Relaxed structures from a DFT study of an O vacancy near the interface of amorphous SiO2 on amorphous InGaZnO4 (model 2)

They can include metastable forms and reference structures, such as a clean host or a free molecule. Learned potentials proposed many of the starting structures, and made any amorphous part.

A periodic cell (Ga40In40O299Si70Zn40, charge +1, net moment 1 μB), relaxed in HSE06:
489
Lattice="11 11 0 -11 11 0 0 0 26.7144" pbc="T T T"
In -2.666 16.676 0.038
In -2.646 5.693 0.06
In 0.014 9.023 0.073
O -7.476 9.07 0.13
O 3.541 9.057 0.12
O -4.045 12.387 0.124
O 6.954 12.407 0.131
In -0.009 20.045 0.081
Zn -1.983 12.129 0.204
Zn 9.016 12.147 0.204
O -3.771 3.897 0.539
O -3.77 14.88 0.519
Zn -0.287 3.505 0.624
Zn -0.294 14.502 0.609
O -4.276 6.866 0.741
O 6.726 6.864 0.738
O -4.184 9.432 0.919
O 6.819 9.43 0.917
Zn -5.126 11.095 0.949
Zn 5.879 11.091 0.912
O -1.238 10.537 0.981
O 9.741 10.555 0.995
Ga -8.46 10.535 1.108
Ga 2.56 10.525 1.098
Zn 2.699 7.565 1.222
Zn 2.68 18.586 1.235
O -1.206 7.835 1.341
O -1.212 18.867 1.363
Zn 2.341 2.581 1.733
O 3.993 6.263 1.73
O -1.497 13.384 1.749
Zn 2.343 13.579 1.716
O 3.981 17.281 1.727
O -1.496 2.388 1.758
O 1.481 9.171 1.804
O -6.774 11.016 1.81
O 4.248 11.011 1.8
O 1.466 20.183 1.827
O 0.981 4.075 2.041
O 0.985 15.078 2.018
O -1.944 5.321 2.069
O 1.651 11.858 2.147
O -1.95 16.328 2.05
O -9.372 11.866 2.158
Zn -0.264 6.516 2.334
In -2.477 9.212 2.253
In 8.511 9.236 2.28
Zn -0.273 17.531 2.323
Zn -0.451 0.751 2.442
Zn -0.429 11.736 2.412
In -3.093 3.423 2.595
In -5.249 6.656 2.6
In 5.758 6.662 2.605
In -3.1 14.423 2.58
O 1.514 6.828 2.946
O -7.489 14.349 2.992
O 3.496 14.348 2.993
O 1.499 17.838 2.966
In 2.877 5.272 3.219
In 2.862 16.276 3.2
O -4.402 13.019 3.375
O 6.613 13.023 3.404
O -3.523 7.637 3.461
O 7.479 7.644 3.47
Ga -6.462 10.269 3.492
Ga 4.578 10.263 3.479
O -2.081 10.797 3.521
O -4.239 5.071 3.648
Ga 1.646 8.586 3.626
O 8.937 10.81 3.558
O 3.541 8.764 3.737
O -4.229 16.077 3.66
Ga 1.617 19.594 3.651
In 0.095 3.617 3.847
Ga -2.496 5.977 3.81
O -7.492 8.769 3.77
O -4.667 10.188 3.784
O 6.369 10.186 3.805
In 0.081 14.602 3.808
Ga -2.492 16.981 3.797
Zn -6.191 13.412 4.034
Zn 4.807 13.4 4.011
Zn -9.098 11.806 4.25
Zn 1.917 11.81 4.245
O 0.156 12.629 4.214
O 0.163 1.641 4.255
O -1.841 4.042 4.388
O 4.471 6.274 4.441
O -0.914 6.686 4.415
Ga -3.642 11.655 4.386
Ga 7.367 11.67 4.435
O -1.845 15.037 4.356
O 4.435 17.265 4.444
O -0.919 17.695 4.412
O -7.162 11.639 4.509
O 3.867 11.625 4.5
O 0.92 10 4.601
O 0.917 20.996 4.661
O 1.557 4.647 5.107
Zn -4.134 8.683 5.119
Zn -0.919 11.095 5.123
O 1.532 15.644 5.085
Zn 6.911 8.683 5.155
Zn 10.095 11.088 5.167
Ga 5.741 16.141 5.325
Ga -5.241 16.165 5.352
Ga -7.295 7.723 5.481
Ga 3.718 7.726 5.464
O 1.788 7.782 5.548
O -2.399 12.319 5.621
O -6.417 14.673 5.616
O 4.57 14.655 5.595
O 1.76 18.775 5.599
O 8.624 12.322 5.673
O -5.984 9.016 5.998
O 5.03 9.012 5.991
In 0.252 6.344 6.114
O -4.379 6.716 6.146
O -2.715 9.565 6.115
Ga 2.769 14.609 6.109
In 0.266 17.308 6.09
Ga 2.786 3.637 6.167
O 6.668 6.752 6.197
O 8.344 9.538 6.173
O -4.862 11.981 6.252
O 6.169 11.957 6.262
O -8.621 12.825 6.339
O 2.344 12.808 6.261
In -1.986 3.228 6.4
O -3.947 4.22 6.403
Ga 1.091 9.475 6.447
In -1.999 14.213 6.354
O -3.93 15.245 6.42
In -6.715 11.098 6.527
In 4.311 11.063 6.513
Ga 1.104 20.473 6.525
O -0.017 10.958 6.9
O -0.002 21.972 6.949
O 3.938 6.683 7.041
O -1.408 16.265 7.034
O -1.456 5.297 7.098
O 3.92 17.714 7.079
Ga -3.267 5.787 7.319
O -8.296 9.912 7.304
O 2.682 9.903 7.26
Zn -3.181 11.366 7.259
Zn 7.841 11.369 7.307
Zn -4.861 13.709 7.257
Zn 6.144 13.694 7.258
Ga -3.199 16.806 7.33
Ga 0.883 1.495 7.426
O -0.144 3.008 7.411
O -0.136 8.326 7.441
Ga 0.879 12.469 7.386
O -0.16 13.97 7.356
Zn -5.45 7.742 7.503
Zn 5.522 7.736 7.515
Ga -1.953 8.836 7.576
O -0.069 19.383 7.64
Ga -1.897 19.861 7.661
O 2.808 4.126 7.928
O 2.767 15.115 7.864
O -2.972 13.249 8.108
O 1.037 6.098 8.175
O 8.021 13.27 8.151
O -2.786 7.389 8.333
O 1.021 17.088 8.257
Ga 2.938 5.97 8.379
Ga 2.921 16.923 8.363
O -2.531 18.309 8.398
Zn -0.082 15.48 8.544
Zn -0.092 4.536 8.61
O -6.577 11.638 8.617
O 4.396 11.641 8.584
O -2.646 10.11 8.789
O 8.315 10.098 8.846
Zn -7.697 13.494 8.887
Zn 3.298 13.513 8.851
O -5.59 14.098 9.003
O 5.371 14.124 8.976
O -3.856 5.287 9.068
O -5.583 8.718 9.085
O 5.384 8.754 9.063
O -9.38 12.413 9.121
O 1.628 12.457 9.07
O -3.854 16.335 9.057
Ga 0.63 7.818 9.227
In -7.414 9.725 9.186
In 3.504 9.731 9.168
Ga 0.612 18.723 9.38
O 2.534 7.753 9.552
O 2.502 18.831 9.629
Ga -2.439 2.724 9.826
O 4.151 5.795 9.817
Ga -2.329 6.205 9.821
Ga -2.409 13.656 9.781
O 4.068 16.758 9.844
Ga -5.37 15.687 9.895
Ga 5.605 15.699 9.908
Ga -2.324 17.137 9.884
O 0.46 9.57 10.047
Zn -1.194 10.578 10.023
O -1.545 4.408 10.14
Zn 9.674 10.645 10.143
O -1.547 15.352 10.073
O -1.075 1.54 10.194
O -0.71 7.084 10.239
O -1.04 12.505 10.176
In -3.962 8.998 10.289
In 6.908 9.018 10.38
In -5.684 12.403 10.401
In 5.288 12.424 10.362
Ga 0.659 1.998 10.546
Ga 0.687 13.002 10.521
O 0.125 20.322 10.458
O -0.537 17.731 10.616
O 3.682 13.662 10.828
O 1.024 3.79 10.899
O -7.294 13.658 10.852
O 1.071 14.807 10.856
O 3.402 10.562 11.043
Ga 3.68 7.097 11.145
O -7.571 10.572 11.067
O -3.645 13.151 11.091
O 7.303 13.196 11.115
O -3.162 7.166 11.176
Ga 3.629 18.117 11.155
O -3.096 18.223 11.169
O -4.933 10.658 11.297
O 5.981 10.717 11.315
O -2.3 9.757 11.539
O 8.539 9.838 11.623
Ga 2.73 3.906 11.675
In 1.515 10.11 11.741
Ga 2.769 14.945 11.659
O -5.026 15.802 11.707
Zn -0.343 15.837 11.738
O 5.864 15.802 11.739
In -9.452 10.11 11.786
Zn -0.441 4.696 11.915
O -5.761 7.879 11.889
O 5.308 7.921 11.875
O 0.868 1.083 12.119
O 0.904 12.127 12.112
O 2.996 5.673 12.241
In -1.371 7.961 12.247
In -1.333 19.155 12.169
O 2.7 8.258 12.294
O 2.89 16.728 12.265
O 2.675 19.301 12.326
In -3.396 11.406 12.454
In 7.45 11.457 12.557
Zn -4.073 14.422 12.64
In -6.608 9.673 12.741
Zn 6.893 14.458 12.661
O -0.241 6.334 12.836
In -4.353 6.462 12.768
In 4.334 9.698 12.753
In -4.287 17.461 12.756
Zn 1.446 7.06 13.192
Zn 1.419 18.099 13.224
O 0.302 9.077 13.3
O 2.591 3.416 13.445
O 2.669 14.439 13.431
O -2.932 4.762 13.537
O -4.814 12.873 13.462
O 6.121 12.956 13.544
O -0.572 14.709 13.522
O -2.925 15.775 13.519
O 0.284 19.906 13.453
O -0.675 3.486 13.622
O -2.866 7.596 13.827
O -8.631 10.481 13.815
O 2.447 10.49 13.783
O -2.005 11.725 13.834
O 8.929 11.769 13.848
In 0.96 13.211 13.833
O -2.677 18.526 13.803
In 0.932 2.131 13.885
O 5.61 10.572 14.13
O -5.397 10.52 14.161
In 3.452 5.081 14.263
In 3.442 16.125 14.284
O -5.746 6.24 14.422
O 5.28 6.196 14.361
Si 1.144 9.871 14.48
Si -1.791 15.179 14.533
Si -1.847 4.117 14.582
Si 1.103 20.848 14.557
Si -5.377 12.033 14.736
Si 5.565 12.063 14.782
O -10.894 11.063 14.977
O 0.174 11.074 14.995
O 2.182 6.514 15.079
Si -1.463 10.984 15.13
Si 9.469 11.021 15.134
O 2.126 17.555 15.085
O -6.831 12.554 15.223
O -2.038 9.501 15.313
O 8.907 9.536 15.29
O 4.097 12.545 15.259
Si -2.791 19.105 15.318
O -2.718 3.05 15.439
Si -2.845 8.119 15.357
O -2.556 14.025 15.367
O -6.983 8.24 15.644
O 4.053 8.232 15.575
O 1.641 2.434 15.726
Si -5.709 7.245 15.727
Si 5.309 7.213 15.652
O 6.624 8.107 15.665
O 1.465 8.928 15.741
O 1.595 13.54 15.695
O -1.156 16.121 15.71
O -1.167 5.031 15.756
O -4.409 8.159 15.805
O 1.454 19.974 15.858
Si 2.549 7.781 16.039
O -4.368 12.228 16
O 3.862 3.991 16.149
O 6.556 12.194 16.068
Si -7.836 13.413 16.131
Si 3.109 13.454 16.136
Si 2.515 18.79 16.094
O 3.841 15.016 16.169
Si -2.962 12.894 16.447
O -2.143 7.25 16.501
O -1.809 11.777 16.483
O 9.143 11.799 16.498
Si 7.956 12.887 16.503
O -2.117 18.308 16.529
O 5.113 6.214 16.907
O -5.912 6.226 16.966
Si -1.621 5.849 17.083
Si -1.607 16.887 17.076
Si 4.656 4.749 17.408
Si 4.637 15.754 17.442
O 2.597 7.534 17.615
O -7.816 12.952 17.663
O 3.106 12.977 17.659
O 2.556 18.474 17.655
O -5.076 14.892 17.823
O 5.906 14.895 17.847
O -2.789 5.09 17.902
O -2.98 13.482 17.945
O -2.786 16.113 17.863
O 7.964 13.447 18.012
O -0.462 6.169 18.16
O -0.448 17.172 18.161
O 0.771 0.787 18.409
O 0.731 11.787 18.421
Si -3.618 3.855 18.517
Si -3.595 14.862 18.482
O 3.659 4.859 18.641
O 3.64 15.839 18.678
Si -8.955 12.766 18.787
Si 1.991 12.778 18.799
Si 2.594 7.926 19.184
Si 2.576 18.907 19.216
O -1.111 20.786 19.247
O 1.434 3.179 19.267
O -1.126 9.769 19.268
O 1.377 14.19 19.278
O -8.007 9.444 19.443
O 3.001 9.462 19.445
Si -0.144 11.045 19.578
Si 10.876 11.059 19.562
Si -0.131 6.546 19.708
O 1.143 7.528 19.738
Si -0.151 17.552 19.718
O 1.125 18.529 19.783
O 3.658 7.055 20.011
O -8.075 12.065 19.955
O 2.89 12.084 19.956
O 3.639 18.042 20.045
O -3.657 3.888 20.121
Si 3.814 5.466 20.144
O -3.634 14.88 20.088
Si 3.787 16.452 20.18
O -1.057 1.141 20.345
O -1.282 7.424 20.449
O -1.072 12.126 20.367
O -1.315 18.44 20.422
O 0.154 5.147 20.49
Si -8.422 10.595 20.516
Si 2.57 10.607 20.516
O 0.111 16.154 20.507
Si -1.692 8.982 20.614
O -10.018 10.517 20.625
O 0.975 10.503 20.628
Si -1.697 20.005 20.588
Si 1.285 3.993 20.657
Si 1.24 14.998 20.672
O -5.728 16.251 20.721
O 5.238 16.24 20.773
O 7.715 9.069 20.949
O 2.677 4.745 21.022
O -3.28 9.036 20.974
O 2.634 15.741 21.045
Si -4.492 15.45 21.345
Si 6.488 15.448 21.378
O 1.011 2.879 21.793
O -1.162 9.974 21.842
O 9.84 9.986 21.819
Si -1.598 11.581 21.807
Si 9.416 11.597 21.786
O 0.967 13.877 21.799
O -3.216 11.522 21.907
O 7.799 11.545 21.902
O -7.78 10.451 21.96
O 3.223 10.483 21.957
O -3.644 5.467 22.241
Si -3.735 9.995 22.232
Si 7.272 10.019 22.219
O -5.108 14.254 22.235
O -3.621 16.47 22.206
O -5.324 9.858 22.318
O 5.682 9.889 22.304
O 5.885 14.234 22.251
O -0.938 1.523 22.931
Si -6.576 10.598 23.001
Si 4.425 10.605 23.002
O -0.961 12.511 22.955
Si 0.478 2.273 23.182
Si 0.455 13.269 23.194
O -6.119 12.103 23.334
O -1.377 4.983 23.41
O -2.183 7.39 23.374
O 4.876 12.101 23.385
O -1.373 15.985 23.401
O -2.176 18.392 23.366
Si -2.738 5.869 23.512
Si -2.735 16.871 23.492
Si -5.683 13.624 23.587
Si 5.311 13.626 23.611
O -3.135 9.717 23.721
O 7.869 9.719 23.706
O -9.608 12.224 24.031
O 1.386 12.226 24.029
O 0.477 3.484 24.233
O -7.035 14.353 24.164
O 3.961 14.367 24.174
O 0.467 14.482 24.242
O 0.943 6.002 24.292
O 3.925 9.89 24.348
O 0.938 17.007 24.299
Si -2.118 8.643 24.396
O -7.073 9.917 24.366
Si -2.117 19.647 24.387
Si -0.221 4.894 24.506
Si -0.225 15.898 24.505
O -4.54 13.786 24.734
O 3.232 7.343 24.79
O 6.456 13.808 24.752
O 3.211 18.365 24.797
O -3.464 5.613 24.9
O -0.683 9.139 24.86
O -3.475 16.61 24.872
O -0.687 20.151 24.859
Si 2.075 6.372 25.386
Si 4.021 8.647 25.357
Si -6.991 8.663 25.368
Si 2.063 17.386 25.397
O -5.416 8.302 25.475
O 5.6 8.302 25.465
Si 1.209 1.28 25.655
Si 3.472 3.517 25.692
Si 1.216 12.277 25.654
Si 3.468 14.533 25.7
O -2.831 8.15 25.797
O -2.824 19.145 25.789
O 2.788 4.962 25.896
O 2.781 15.977 25.905
O -0.779 4.905 26.049
O -0.79 15.908 26.044
O -0.21 1.838 26.189
O 2.377 2.38 26.246
O -0.205 12.826 26.192
O 2.377 13.388 26.245
O -9.464 10.827 26.271
O 1.56 10.825 26.261
Si -4.645 13.846 26.353
Si 6.352 13.87 26.369
O 1.335 7.141 26.595
Si -4.249 8.212 26.553
Si 6.761 8.21 26.55
O -6.241 14.147 26.647
O 1.319 18.15 26.608
O 4.754 14.168 26.66

A periodic cell (Ga40In40O299Si70Zn40), relaxed in HSE06:
489
Lattice="11 11 0 -11 11 0 0 0 26.7144" pbc="T T T"
In -2.671 16.68 0.041
In -2.654 5.685 0.052
In 0.003 9.036 0.076
O -7.47 9.072 0.12
O 3.533 9.068 0.129
O -4.054 12.389 0.118
O 6.946 12.4 0.13
In -0.002 20.041 0.082
Zn -1.992 12.136 0.198
Zn 9.007 12.141 0.206
O -3.775 3.893 0.53
O -3.781 14.884 0.516
Zn -0.298 3.505 0.624
Zn -0.307 14.507 0.623
O -4.275 6.866 0.73
O 6.718 6.869 0.735
O -4.182 9.432 0.909
O 6.824 9.438 0.918
Zn -5.127 11.091 0.94
Zn 5.877 11.096 0.946
O -1.25 10.547 0.978
O 9.748 10.554 0.99
Ga -8.457 10.541 1.105
Ga 2.546 10.537 1.108
Zn 2.686 7.58 1.235
Zn 2.687 18.582 1.228
O -1.214 7.852 1.345
O -1.21 18.863 1.358
O -1.51 2.389 1.747
Zn 2.33 2.587 1.736
O 3.985 6.274 1.722
O -1.518 13.383 1.737
Zn 2.323 13.589 1.729
O 3.986 17.274 1.712
O 1.467 9.184 1.813
O -6.771 11.027 1.803
O 4.232 11.023 1.808
O 1.47 20.186 1.811
O 0.971 4.08 2.034
O 0.963 15.081 2.033
O -1.96 16.329 2.044
O -1.947 5.326 2.059
O 1.632 11.868 2.149
O -9.368 11.87 2.154
Zn -0.271 6.53 2.331
In -2.482 9.231 2.263
In 8.519 9.234 2.278
Zn -0.268 17.527 2.322
Zn -0.446 0.756 2.432
Zn -0.449 11.756 2.424
In -3.102 3.427 2.595
In -5.249 6.664 2.593
In 5.749 6.668 2.601
In -3.105 14.429 2.584
O 1.507 6.841 2.944
O 1.513 17.843 2.937
O -7.49 14.361 2.978
O 3.509 14.361 2.966
In 2.87 5.283 3.216
In 2.873 16.284 3.21
O -4.404 13.028 3.383
O 6.599 13.026 3.394
O -3.523 7.646 3.452
O 7.476 7.648 3.461
Ga -6.448 10.281 3.486
Ga 4.554 10.278 3.492
O -2.07 10.817 3.529
O 8.924 10.821 3.544
O -4.237 5.078 3.643
Ga 1.632 8.597 3.641
O -4.24 16.082 3.649
Ga 1.635 19.599 3.637
O -7.471 8.776 3.737
O 3.527 8.776 3.738
In 0.089 3.635 3.847
Ga -2.5 5.985 3.804
O -4.65 10.201 3.772
O 6.349 10.2 3.789
Ga -2.497 16.984 3.794
In 0.095 14.636 3.855
Zn -6.2 13.417 4.029
Zn 4.797 13.418 4.018
O 0.153 1.655 4.229
O 0.158 12.654 4.221
Zn -9.095 11.83 4.265
Zn 1.906 11.826 4.252
O -1.849 4.053 4.379
O 4.451 6.287 4.432
O -0.917 6.694 4.406
Ga -3.641 11.671 4.405
Ga 7.354 11.673 4.428
O -1.853 15.052 4.356
O 4.453 17.283 4.422
O -0.907 17.689 4.384
O -7.149 11.641 4.513
O 3.847 11.644 4.509
O 0.914 10.019 4.619
O 0.917 21.017 4.62
O 1.548 4.666 5.094
Zn -4.119 8.691 5.118
Zn 6.876 8.691 5.133
Zn -0.913 11.122 5.143
Zn 10.084 11.116 5.148
O 1.56 15.665 5.086
Ga -5.262 16.166 5.337
Ga 5.74 16.157 5.328
Ga -7.283 7.735 5.463
Ga 3.709 7.738 5.47
O 1.78 7.798 5.548
O 1.784 18.797 5.546
O -2.393 12.345 5.629
O -6.44 14.683 5.593
O 4.563 14.679 5.585
O 8.609 12.341 5.655
O -5.971 9.025 5.981
O 5.015 9.031 5.989
In 0.248 6.364 6.114
O -4.362 6.73 6.135
O -2.697 9.576 6.108
O 8.301 9.566 6.127
In 0.25 17.366 6.1
Ga 2.771 3.645 6.151
O 6.634 6.747 6.159
Ga 2.775 14.642 6.152
O -4.848 11.978 6.256
O 6.152 11.974 6.268
O -8.654 12.838 6.287
O 2.365 12.831 6.309
In -1.993 3.243 6.392
O -3.954 4.23 6.406
In -2.008 14.25 6.367
O -3.961 15.242 6.412
Ga 1.089 9.507 6.47
In -6.697 11.08 6.531
In 4.284 11.098 6.533
Ga 1.097 20.501 6.472
O -0.002 11.003 6.921
O -0.003 21.992 6.918
O 3.936 6.7 7.047
O -1.463 16.326 7.032
O 3.946 17.704 7.039
O -1.453 5.316 7.084
Ga -3.262 5.8 7.318
O -8.304 9.899 7.279
O 2.686 9.901 7.282
Zn -3.156 11.391 7.275
Zn 7.839 11.384 7.295
Zn -4.852 13.704 7.274
Zn 6.151 13.703 7.279
O -0.139 14.045 7.309
Ga -3.261 16.812 7.331
Ga 0.879 1.512 7.413
O -0.148 3.027 7.387
O -0.132 8.348 7.446
Ga 0.875 12.527 7.419
Zn -5.448 7.745 7.5
Zn 5.533 7.751 7.507
O -0.125 19.349 7.461
Ga -1.953 8.846 7.578
Ga -1.947 19.847 7.599
O 2.801 4.136 7.909
O 2.814 15.147 7.904
O -2.963 13.273 8.114
O 8.042 13.28 8.139
O 1.036 6.111 8.176
O 1.031 17.108 8.162
O -2.786 7.401 8.337
Ga 2.938 5.973 8.379
Ga 2.943 16.981 8.371
O -2.719 18.378 8.378
Zn -0.118 15.546 8.548
Zn -0.088 4.542 8.603
O -6.597 11.621 8.612
O 4.386 11.627 8.61
O -2.626 10.127 8.786
O 8.351 10.118 8.803
Zn -7.687 13.519 8.887
Zn 3.305 13.532 8.899
O -5.609 14.084 9.005
O 5.392 14.088 9.008
O -3.828 5.274 9.059
O -5.572 8.742 9.066
O 5.416 8.735 9.079
O -9.369 12.47 9.094
O 1.587 12.56 9.117
O -3.866 16.306 9.063
Ga 0.637 7.833 9.235
In -7.443 9.701 9.182
In 3.541 9.703 9.183
Ga 0.637 18.813 9.242
O 2.541 18.749 9.537
O 2.544 7.748 9.556
Ga -2.404 2.707 9.817
O 4.133 5.765 9.828
Ga -2.325 6.207 9.826
Ga -2.408 13.724 9.789
O 4.152 16.785 9.812
Ga -2.297 17.15 9.842
Ga -5.374 15.669 9.915
Ga 5.635 15.678 9.91
O 0.49 9.587 10.047
Zn -1.17 10.596 10.024
O -1.516 15.393 10.01
O -1.525 4.404 10.133
Zn 9.787 10.583 10.056
O 0.432 20.551 10.075
O -1.056 1.514 10.204
O -0.712 7.1 10.238
O -1.071 12.526 10.195
In -3.956 9.007 10.28
In 7.02 8.959 10.322
O -0.643 18.018 10.325
In -5.702 12.372 10.404
In 5.299 12.362 10.394
Ga 0.679 1.981 10.551
Ga 0.629 13.069 10.583
O 1.034 3.777 10.917
O -7.3 13.636 10.861
O 3.712 13.618 10.869
O 1.041 14.833 11.025
O -7.544 10.513 11.078
O 3.461 10.556 11.063
O -3.652 13.178 11.088
O 7.346 13.159 11.102
Ga 3.674 7.075 11.156
O -3.169 7.169 11.175
O -3.119 18.126 11.198
Ga 3.644 18.064 11.159
O 6.084 10.647 11.295
O -4.903 10.659 11.283
O -2.28 9.759 11.529
O 8.693 9.72 11.556
Ga 2.739 3.893 11.689
In -9.463 10.072 11.746
In 1.545 10.131 11.747
Ga 2.781 14.861 11.729
O -5.08 15.759 11.741
O 5.936 15.763 11.731
Zn -0.432 4.684 11.917
O -5.78 7.863 11.923
O 5.287 7.865 11.892
O 0.915 1.071 12.122
O 0.887 12.115 12.129
Zn -0.112 15.998 12.161
In -1.329 18.926 12.239
O 2.976 5.667 12.256
In -1.377 7.962 12.252
O 2.688 8.258 12.289
O 3.037 16.632 12.261
O 2.586 19.194 12.274
In -3.373 11.422 12.424
In 7.604 11.408 12.446
Zn -4.081 14.397 12.663
Zn 6.911 14.401 12.676
O -0.253 6.325 12.833
In -4.356 6.438 12.768
In -6.667 9.614 12.787
In 4.367 9.645 12.753
In -4.321 17.417 12.776
Zn 1.261 17.967 13.098
Zn 1.433 7.058 13.186
O 0.291 9.063 13.3
O 0.255 20.024 13.337
O 2.611 3.405 13.46
O -4.803 12.832 13.483
O 6.188 12.838 13.494
O 2.643 14.398 13.506
O -0.666 3.464 13.621
O -2.931 4.728 13.557
O -2.939 15.724 13.572
O -0.607 14.571 13.658
O -2.877 7.581 13.831
O -8.578 10.422 13.799
O 2.422 10.489 13.795
In 0.945 2.117 13.886
O -2.049 11.691 13.874
O 8.961 11.708 13.854
In 0.955 13.133 13.9
O -2.75 18.499 13.85
O -5.44 10.479 14.174
O 5.575 10.484 14.17
In 3.449 5.081 14.274
In 3.434 16.118 14.292
O -5.728 6.207 14.436
O 5.272 6.196 14.403
Si 1.122 9.855 14.483
Si 1.11 20.83 14.499
Si -1.834 4.089 14.588
Si -1.833 15.105 14.605
Si -5.392 11.987 14.743
Si 5.607 11.99 14.754
O -10.846 11.06 14.986
O 0.146 11.052 15.01
O 2.165 6.506 15.082
Si 9.515 10.972 15.14
O 2.09 17.513 15.051
Si -1.491 10.952 15.16
O -6.838 12.548 15.224
O 4.165 12.546 15.247
O 8.964 9.48 15.321
Si -2.867 8.092 15.364
O -2.031 9.457 15.351
Si -2.814 19.086 15.361
O -2.687 3.013 15.453
O -2.647 13.998 15.454
O -7.013 8.203 15.608
O 4.035 8.22 15.606
O 1.639 2.443 15.732
Si -5.721 7.231 15.722
Si 5.301 7.217 15.691
O 6.606 8.126 15.734
O 1.444 8.915 15.749
O -1.146 5.009 15.757
O -4.433 8.161 15.806
O 1.631 13.438 15.754
O -1.184 16.065 15.762
O 1.406 19.918 15.787
Si 2.527 7.769 16.047
O -4.406 12.146 16.035
O 6.601 12.126 16.04
Si 2.477 18.749 16.042
Si -7.837 13.41 16.132
Si 3.162 13.418 16.139
O 3.863 3.989 16.16
O 3.852 15 16.17
O -2.201 7.193 16.508
O -1.835 11.74 16.518
O 9.181 11.761 16.499
Si -3.017 12.83 16.499
Si 7.981 12.834 16.496
O -2.161 18.259 16.567
O 5.112 6.21 16.944
O -5.923 6.227 16.976
Si -1.609 5.819 17.083
Si -1.63 16.846 17.112
Si 4.65 4.741 17.424
Si 4.655 15.739 17.43
O 2.567 7.515 17.624
O 2.518 18.467 17.617
O -7.821 12.945 17.665
O 3.185 12.961 17.676
O -5.092 14.874 17.85
O 5.94 14.889 17.805
O -2.727 5.025 17.935
O -2.784 16.053 17.915
O -3.042 13.405 18.005
O 7.957 13.386 18.012
O -0.445 6.19 18.142
O -0.465 17.155 18.185
O 0.766 0.778 18.413
O 0.772 11.79 18.414
Si -3.603 3.805 18.509
Si -3.617 14.813 18.515
O 3.645 4.849 18.652
O 3.678 15.802 18.684
Si -8.959 12.758 18.786
Si 2.042 12.775 18.791
Si 2.588 7.921 19.187
O -1.106 9.78 19.249
Si 2.569 18.896 19.175
O 1.429 3.171 19.269
O 1.421 14.186 19.273
O -1.114 20.772 19.259
O -8.021 9.436 19.41
O 3.001 9.457 19.437
Si 10.874 11.046 19.565
Si -0.121 11.054 19.562
Si -0.133 6.55 19.697
Si -0.144 17.537 19.732
O 1.142 7.53 19.759
O 1.134 18.511 19.78
O 3.655 7.053 20.013
O -8.081 12.053 19.954
O 2.916 12.077 19.966
O 3.654 18.04 19.989
O -3.681 3.843 20.113
Si 3.804 5.464 20.149
O -3.654 14.846 20.121
Si 3.808 16.455 20.166
O -1.056 1.13 20.349
O -1.055 12.135 20.347
O -1.29 7.432 20.427
O 0.142 5.146 20.474
Si -8.423 10.576 20.499
Si 2.58 10.6 20.514
O 0.129 16.137 20.516
O -1.298 18.429 20.452
Si -1.684 8.994 20.591
O -10.019 10.5 20.625
O 0.984 10.51 20.625
Si -1.69 19.993 20.605
Si 1.274 3.994 20.653
Si 1.271 14.992 20.668
O -5.738 16.251 20.728
O 5.255 16.268 20.781
O 2.662 4.749 21.028
O -3.273 9.054 20.952
O 7.721 9.056 20.965
O 2.655 15.755 21.041
Si -4.51 15.445 21.36
Si 6.49 15.439 21.37
O 0.997 2.883 21.791
O -1.155 9.981 21.822
O 9.842 9.983 21.833
Si -1.583 11.59 21.786
Si 9.415 11.592 21.791
O 1.006 13.868 21.795
O -7.769 10.419 21.937
O -3.201 11.535 21.894
O 7.797 11.538 21.903
O 3.225 10.456 21.957
O -3.615 5.445 22.22
Si -3.72 10.007 22.217
Si 7.273 10.012 22.228
O -5.139 14.256 22.245
O -3.634 16.466 22.215
O -5.308 9.872 22.31
O 5.684 9.879 22.316
O 5.869 14.242 22.251
O -0.946 1.527 22.934
O -0.945 12.518 22.935
Si -6.576 10.59 22.987
Si 4.423 10.598 23.004
Si 0.473 2.276 23.183
Si 0.472 13.27 23.186
O -6.146 12.101 23.329
O -1.36 4.987 23.402
O -2.184 7.389 23.361
O 4.868 12.1 23.367
O -1.378 15.987 23.401
O -2.187 18.393 23.367
Si -2.727 5.863 23.499
Si -2.741 16.87 23.496
Si -5.709 13.62 23.594
Si 5.301 13.623 23.608
O -3.12 9.722 23.704
O 7.871 9.723 23.715
O -9.614 12.224 24.028
O 1.39 12.225 24.033
O 0.483 3.486 24.234
O -7.057 14.352 24.17
O 3.95 14.359 24.174
O 0.47 14.486 24.229
O 0.949 6.008 24.296
O -7.073 9.903 24.348
O 0.936 17.007 24.295
Si -2.113 8.641 24.384
O 3.92 9.9 24.356
Si -2.117 19.644 24.392
Si -0.213 4.898 24.507
Si -0.227 15.897 24.503
O -4.561 13.782 24.735
O 6.449 13.798 24.747
O 3.232 7.351 24.8
O 3.217 18.358 24.791
O -3.458 5.605 24.883
O -0.679 9.132 24.854
O -3.48 16.609 24.876
O -0.684 20.141 24.86
Si 2.073 6.381 25.395
Si -6.988 8.658 25.36
Si 4.017 8.657 25.369
Si 2.063 17.384 25.391
O -5.411 8.301 25.464
O 5.596 8.316 25.47
Si 1.203 1.282 25.653
Si 3.459 3.522 25.7
Si 1.208 12.282 25.657
Si 3.461 14.529 25.703
O -2.83 8.149 25.782
O -2.827 19.144 25.792
O 2.783 4.97 25.905
O 2.777 15.975 25.901
O -0.779 4.908 26.045
O -0.793 15.905 26.041
O -0.219 1.836 26.183
O 2.364 2.386 26.247
O -0.214 12.835 26.185
O 2.369 13.389 26.248
O -9.459 10.83 26.265
O 1.547 10.829 26.266
Si -4.657 13.849 26.354
Si 6.346 13.862 26.366
Si -4.244 8.213 26.544
O 1.329 7.152 26.6
Si 6.759 8.218 26.554
O -6.253 14.15 26.65
O 1.322 18.153 26.599
O 4.75 14.164 26.656
